Relaxed structures from a DFT study of S on As's site in GaAlAs2 (P-4m2)

They can include metastable forms and reference structures, such as a clean host or a free molecule. Learned potentials proposed many of the starting structures, and made any amorphous part.

A periodic cell (Al12As23Ga12S, charge -1), relaxed in DD-RSH-CAM:
48
Lattice="-4.0142 -8.0284 -5.6691 4.0142 -8.0284 5.6691 -8.0284 4.0142 5.6691" pbc="T T T"
S -4.213 -6.37 -4.122
Al -6.088 -6.136 -2.818
Al -2.022 -10.09 -2.729
As -2.06 -7.91 -1.56
As -6.007 -4.072 -1.476
As -6.071 -8.091 -1.376
As -2.063 -3.99 -1.434
As -1.778 -12.023 -1.268
Ga -3.911 -12.046 -0.092
Ga -0.084 -7.976 -0.077
Ga -3.993 -8.041 -0.022
Ga -8.024 -4.067 -0.026
Ga -4.029 -4.027 0.019
Ga -0.052 -4.037 0.005
Ga -0.064 -0.141 0.009
As -4.02 -10.068 1.399
As -0.035 -9.936 1.397
As -8.079 -6.039 1.437
As -4.03 -6.035 1.423
As 0.004 -6.028 1.421
As -8.042 -2.041 1.368
As -4.05 -2.013 1.433
As -0.011 -2.066 1.478
Al -10.173 -1.814 2.605
Al -2.01 -10.063 2.806
Al -6.029 -10.04 2.81
Al -6.047 -6.021 2.81
Al -2.009 -6.024 2.817
Al -6.066 -2.018 2.83
Al 1.939 -9.974 2.851
Al 1.981 -5.889 2.909
Al -2.046 -2.046 2.852
As -5.982 -8.026 4.166
As -1.958 -8.046 4.204
As -6.048 -4.022 4.229
As -6.063 -0.007 4.236
As -6.062 -12.035 4.26
As 1.991 -7.968 4.251
As -2.014 -4.046 4.26
Ga -3.963 -8.057 5.592
Ga -0.003 -8.027 5.687
Ga -4.041 -4.04 5.678
Ga -4.066 -0.037 5.708
Ga -7.012 -8.082 6.435
As -4.068 -6.059 7.09
As -0.035 -6.002 7.086
As -4.063 -2.044 7.123
Al -2.053 -6.021 8.502
